Relaxed structures from a DFT study of the etch step CCl4(g) → CCl3 (near the surface, with no covalent bond to it) + Cl (on 1 Zr), where the CCl3 is held as a cation (CCl4 breaking its C-Cl bond) on bare monoclinic ZrO2(-111)

They can include metastable forms and reference structures, such as a clean host or a free molecule. Learned potentials proposed many of the starting structures, and made any amorphous part.

A slab (CCl4O72Zr36), relaxed in r2SCAN+rVV10 with the first 36 atoms held:
113
Lattice="11.9703 0 0 -4.9808 11.1149 0 0 0 25" pbc="T T F"
O 8.003 3.232 6
O 2.352 6.937 6
O -3.298 10.642 6
O 10.682 0.442 6.446
O 5.031 4.147 6.446
O -0.619 7.852 6.446
O 4.436 0.532 6.537
O -1.214 4.237 6.537
O 5.106 7.942 6.537
O 8.232 0.659 6.927
Zr 9.528 2.347 6.899
O 2.582 4.364 6.927
Zr 3.877 6.052 6.899
O -3.069 8.069 6.927
Zr -1.773 9.757 6.899
O 1.8 2.027 7.142
O 8.12 5.732 7.142
O 2.47 9.437 7.142
Zr 3.832 2.599 7.155
Zr -1.819 6.304 7.155
Zr 4.501 10.009 7.155
Zr 6.307 0.128 7.431
Zr 0.589 0.353 7.428
Zr 0.657 3.833 7.431
Zr 6.909 4.058 7.428
Zr 6.976 7.538 7.431
Zr 1.258 7.763 7.428
O 5.876 2.143 7.948
O 0.226 5.848 7.948
O 6.546 9.553 7.948
O -0.562 2.257 8.149
O 5.758 5.962 8.149
O 0.108 9.667 8.149
O 8.593 3.098 8.498
O 2.943 6.803 8.498
O -2.708 10.508 8.498
O 3.775 2.96 9.135
O -1.874 6.66 9.139
O 4.446 10.371 9.139
O 6.694 0.214 9.511
O 1.043 3.921 9.51
O 7.364 7.624 9.51
O 0.241 0.303 9.738
O 6.561 4.008 9.738
O 0.912 7.713 9.738
Zr -0.108 5.771 10.05
Zr 6.209 9.479 10.049
Zr 5.541 2.07 10.054
O 4.251 0.47 10.199
O -1.401 4.177 10.204
O 4.917 7.884 10.19
Zr -0.276 2.292 10.288
Zr 6.042 5.996 10.288
Zr 0.393 9.701 10.288
Zr 8.616 3.603 10.521
Zr 2.968 7.316 10.516
Zr -2.682 11.018 10.516
O 9.744 1.721 10.608
O 4.093 5.43 10.613
O -1.562 9.13 10.601
Zr 8.447 0.13 10.76
Zr 2.803 3.83 10.758
Zr -2.851 7.537 10.755
O 1.78 1.892 11.072
O 8.101 5.593 11.073
O 2.451 9.305 11.073
O 7.3 1.978 11.297
O 1.647 5.685 11.298
O -4.005 9.388 11.297
O 4.546 2.932 11.658
O -1.084 6.648 11.671
O 5.231 10.347 11.672
O -0.242 2.817 12.306
O 6.079 6.546 12.3
O 0.413 10.202 12.309
O 8.915 3.635 12.669
O 3.256 7.352 12.657
O -2.394 11.046 12.653
O 8.114 0.063 12.866
O 2.472 3.765 12.868
O -3.183 7.464 12.857
Zr 1.435 1.843 13.376
Zr 7.681 2.073 13.394
Zr 7.755 5.548 13.363
Zr 2.035 5.78 13.377
Zr 2.105 9.257 13.377
Zr -3.613 9.476 13.376
O 6.525 3.885 13.543
O 0.226 0.169 13.652
Zr 4.503 3.297 13.656
Zr -1.141 7.009 13.652
O 0.893 7.583 13.666
Zr 5.185 10.714 13.651
O 5.741 1.54 13.84
Zr -1.176 3.561 13.903
O 0.113 5.25 13.894
Zr 5.137 7.268 13.901
O 6.439 8.951 13.913
Zr -0.52 10.967 13.901
O 9.593 1.653 14.266
O 3.898 5.391 14.293
O -1.749 9.073 14.282
O 3.3 1.74 14.357
O -2.341 5.462 14.36
O 3.982 9.167 14.361
O 0.344 2.668 14.807
O 6.647 6.347 14.8
O 1.009 10.082 14.804
Cl 7.722 2.233 16.345
Cl 5.25 3.825 16.468
C 6.175 2.515 17.248
Cl 5.248 1.028 17.285
Cl 6.595 3.023 18.881

A slab (CCl4O72Zr36), relaxed in r2SCAN+rVV10 with the first 36 atoms held:
113
Lattice="11.9703 0 0 -4.9808 11.1149 0 0 0 25" pbc="T T F"
O 8.003 3.232 6
O 2.352 6.937 6
O -3.298 10.642 6
O 10.682 0.442 6.446
O 5.031 4.147 6.446
O -0.619 7.852 6.446
O 4.436 0.532 6.537
O -1.214 4.237 6.537
O 5.106 7.942 6.537
O 8.232 0.659 6.927
Zr 9.528 2.347 6.899
O 2.582 4.364 6.927
Zr 3.877 6.052 6.899
O -3.069 8.069 6.927
Zr -1.773 9.757 6.899
O 1.8 2.027 7.142
O 8.12 5.732 7.142
O 2.47 9.437 7.142
Zr 3.832 2.599 7.155
Zr -1.819 6.304 7.155
Zr 4.501 10.009 7.155
Zr 6.307 0.128 7.431
Zr 0.589 0.353 7.428
Zr 0.657 3.833 7.431
Zr 6.909 4.058 7.428
Zr 6.976 7.538 7.431
Zr 1.258 7.763 7.428
O 5.876 2.143 7.948
O 0.226 5.848 7.948
O 6.546 9.553 7.948
O -0.562 2.257 8.149
O 5.758 5.962 8.149
O 0.108 9.667 8.149
O 8.593 3.098 8.498
O 2.943 6.803 8.498
O -2.708 10.508 8.498
O 3.773 2.946 9.139
O -1.878 6.656 9.139
O 4.441 10.356 9.138
O 6.69 0.215 9.511
O 1.042 3.917 9.511
O 7.362 7.625 9.514
O 0.241 0.3 9.736
O 6.561 4.004 9.736
O 0.91 7.712 9.737
Zr -0.109 5.772 10.047
Zr 5.541 2.066 10.05
Zr 6.212 9.478 10.051
O 4.25 0.471 10.217
O -1.396 4.174 10.215
O 4.926 7.88 10.227
Zr -0.279 2.287 10.289
Zr 6.042 5.989 10.291
Zr 0.392 9.699 10.294
Zr 8.617 3.606 10.517
Zr 2.966 7.31 10.516
Zr -2.684 11.013 10.521
O 9.734 1.723 10.593
O 4.083 5.422 10.586
O -1.562 9.131 10.604
Zr 8.447 0.126 10.757
Zr 2.798 3.828 10.757
Zr -2.854 7.534 10.763
O 1.777 1.886 11.072
O 8.1 5.593 11.072
O 2.45 9.298 11.07
O 7.296 1.978 11.3
O 1.645 5.682 11.295
O -4 9.391 11.305
O 4.572 2.953 11.669
O -1.087 6.648 11.662
O 5.236 10.377 11.655
O -0.266 2.764 12.321
O 6.041 6.43 12.321
O 0.425 10.207 12.315
O 8.894 3.639 12.66
O 3.252 7.34 12.656
O -2.415 11.057 12.678
O 8.116 0.045 12.859
O 2.459 3.749 12.853
O -3.209 7.443 12.861
Zr 1.425 1.83 13.381
Zr 7.683 2.062 13.383
Zr 7.752 5.535 13.386
Zr 2.033 5.76 13.377
Zr 2.098 9.244 13.382
Zr -3.61 9.464 13.392
Zr -1.136 6.99 13.641
Zr 5.176 10.695 13.641
O 0.22 0.142 13.711
Zr 4.51 3.3 13.652
O 6.548 3.866 13.718
O 0.904 7.561 13.684
O 6.393 8.918 13.759
O 5.754 1.528 13.872
Zr -1.192 3.538 13.917
O 0.111 5.218 13.872
Zr 5.119 7.25 13.894
Zr -0.516 10.953 13.918
O -1.661 9.025 14.144
O 9.547 1.661 14.28
O 3.896 5.357 14.281
O 3.307 1.771 14.369
O -2.344 5.444 14.37
O 3.976 9.155 14.372
O 0.336 2.656 14.816
O 6.666 6.409 14.82
O 1.013 10.074 14.816
Cl 8.147 8.413 16.308
Cl -2.384 10.967 16.484
Cl -1.071 8.48 17.25
C -2.605 9.342 17.234
Cl -3.192 9.571 18.879

A slab (CCl4O72Zr36), relaxed in r2SCAN+rVV10 with the first 36 atoms held:
113
Lattice="11.9703 0 0 -4.9808 11.1149 0 0 0 25" pbc="T T F"
O 8.003 3.232 6
O 2.352 6.937 6
O -3.298 10.642 6
O 10.682 0.442 6.446
O 5.031 4.147 6.446
O -0.619 7.852 6.446
O 4.436 0.532 6.537
O -1.214 4.237 6.537
O 5.106 7.942 6.537
O 8.232 0.659 6.927
Zr 9.528 2.347 6.899
O 2.582 4.364 6.927
Zr 3.877 6.052 6.899
O -3.069 8.069 6.927
Zr -1.773 9.757 6.899
O 1.8 2.027 7.142
O 8.12 5.732 7.142
O 2.47 9.437 7.142
Zr 3.832 2.599 7.155
Zr -1.819 6.304 7.155
Zr 4.501 10.009 7.155
Zr 6.307 0.128 7.431
Zr 0.589 0.353 7.428
Zr 0.657 3.833 7.431
Zr 6.909 4.058 7.428
Zr 6.976 7.538 7.431
Zr 1.258 7.763 7.428
O 5.876 2.143 7.948
O 0.226 5.848 7.948
O 6.546 9.553 7.948
O -0.562 2.257 8.149
O 5.758 5.962 8.149
O 0.108 9.667 8.149
O 8.593 3.098 8.498
O 2.943 6.803 8.498
O -2.708 10.508 8.498
O 3.775 2.958 9.138
O -1.873 6.664 9.136
O 4.445 10.366 9.138
O 6.695 0.215 9.51
O 1.045 3.921 9.511
O 7.361 7.626 9.511
O 0.241 0.303 9.736
O 6.56 4.009 9.738
O 0.912 7.712 9.74
Zr 5.541 2.069 10.048
Zr -0.107 5.772 10.05
Zr 6.211 9.479 10.049
O 4.249 0.473 10.193
O -1.399 4.176 10.193
O 4.919 7.883 10.206
Zr -0.278 2.292 10.289
Zr 6.041 5.998 10.296
Zr 0.393 9.701 10.289
Zr 8.618 3.61 10.515
Zr 2.967 7.311 10.523
Zr -2.682 11.02 10.517
O 9.742 1.723 10.606
O 4.088 5.427 10.607
O -1.557 9.13 10.613
Zr 8.45 0.129 10.754
Zr 2.798 3.832 10.758
Zr -2.852 7.536 10.752
O 1.778 1.891 11.07
O 8.099 5.598 11.066
O 2.452 9.3 11.072
O 7.298 1.982 11.294
O 1.647 5.684 11.304
O -4.003 9.391 11.295
O 4.562 2.939 11.666
O -1.1 6.627 11.663
O 5.237 10.356 11.667
O -0.249 2.817 12.31
O 6.065 6.507 12.317
O 0.428 10.243 12.301
O 8.91 3.644 12.654
O 3.261 7.348 12.676
O -2.393 11.053 12.658
O 8.117 0.06 12.853
O 2.455 3.757 12.856
O -3.186 7.465 12.853
Zr 1.437 1.844 13.378
Zr 7.689 2.07 13.374
Zr 7.762 5.544 13.367
Zr 2.044 5.769 13.386
Zr 2.107 9.257 13.366
Zr -3.613 9.477 13.375
Zr 4.514 3.304 13.647
Zr -1.144 7.012 13.64
O 0.869 7.592 13.576
Zr 5.182 10.72 13.647
O 0.225 0.17 13.656
O 6.548 3.873 13.655
O 5.771 1.538 13.902
Zr -1.179 3.56 13.911
O 0.125 5.259 13.931
Zr 5.139 7.266 13.931
O 6.434 8.948 13.898
Zr -0.511 10.971 13.903
O 3.935 5.334 14.237
O 9.557 1.669 14.276
O -1.745 9.071 14.271
O 3.982 9.184 14.346
O 3.313 1.753 14.36
O -2.335 5.455 14.354
O 0.34 2.664 14.808
O 6.691 6.368 14.809
O 1.005 10.067 14.802
Cl 1.98 7.28 16.415
Cl 4.853 7.1 16.86
C 3.305 7.687 17.543
Cl 3.362 9.43 17.756
Cl 3.028 6.884 19.088
